Relaxed point defects in YVO4 (I41/a)

Each is one defect in a periodic cell, named by the atoms that it adds and removes. Nearby atoms may have rearranged, and its site needn't be the most stable one. Unless it was free, the lattice is the bulk crystal's, which may come from another functional.

One interstitial Se atom (O48SeV12Y12, net moment 2 μB), relaxed in r2SCAN with the lattice free:
73
Lattice="2.5661 7.6926 -5.66 2.6094 7.6183 5.5785 15.3647 15.3645 -0.0427" pbc="T T T"
V 5.17 11.53 -4.268
Y 18.108 24.4 -4.23
O 5.916 12.796 -3.385
O 9.513 15.302 -3.44
O 10.95 17.835 -3.428
O 4.477 10.277 -3.314
O 14.411 19.98 -3.165
Se 14.996 21.579 -2.86
O 12 15.337 -2.463
O 7.031 10.135 -2.357
O 8.414 12.814 -2.407
O 13.507 17.752 -2.401
O 1.867 5.087 -2.315
O 3.338 7.662 -2.346
V 7.736 11.49 -1.531
Y 5.261 14.008 -1.526
Y 10.235 14.05 -1.485
V 12.694 16.593 -1.514
V 18.004 26.933 -1.451
V 2.623 6.379 -1.434
Y 5.162 8.962 -1.425
Y 15.384 19.014 -1.367
V 12.611 21.347 -1.137
O 9.026 10.807 -0.596
O 6.459 12.176 -0.623
O 14.053 15.814 -0.629
O 9.015 15.886 -0.641
O 11.496 17.465 -0.621
O 16.688 22.489 -0.622
O 1.302 1.962 -0.479
O 3.844 5.619 -0.493
O 6.215 7.214 -0.527
O 3.903 10.798 -0.516
O 11.54 12.326 -0.481
O 14.132 20.817 -0.435
O 11.49 15.012 0.219
O 11.672 20.075 0.278
O 14.127 23.51 0.293
O 3.831 8.223 0.431
O 9.002 13.344 0.44
O 6.485 14.768 0.398
O 9.049 18.401 0.418
O 16.647 25.028 0.421
O 19.447 28.69 0.368
O 6.391 9.688 0.457
O 14.156 18.333 0.472
O 16.664 19.891 0.459
V 13.173 14.683 0.722
Y 5.108 6.436 1.333
V 7.665 8.885 1.303
Y 5.149 11.476 1.335
Y 10.237 16.584 1.271
V 12.881 19.196 1.268
Y 15.421 21.721 1.296
V 17.93 24.273 1.322
Y 10.106 11.475 1.389
V 7.717 14.041 1.352
O 13.622 15.845 2.075
O 6.933 12.732 2.184
O 8.443 15.37 2.195
O 12.059 18.019 2.176
O 13.616 20.4 2.239
O 17.251 22.937 2.18
O 18.707 25.489 2.257
O 4.427 7.608 3.245
O 5.846 10.192 3.243
O 11.016 14.919 3.188
O 9.324 12.592 3.278
O 14.725 17.953 3.314
O 16.157 20.512 3.276
V 5.164 8.888 4.129
Y 7.626 11.436 4.115
Y 12.954 16.716 4.159
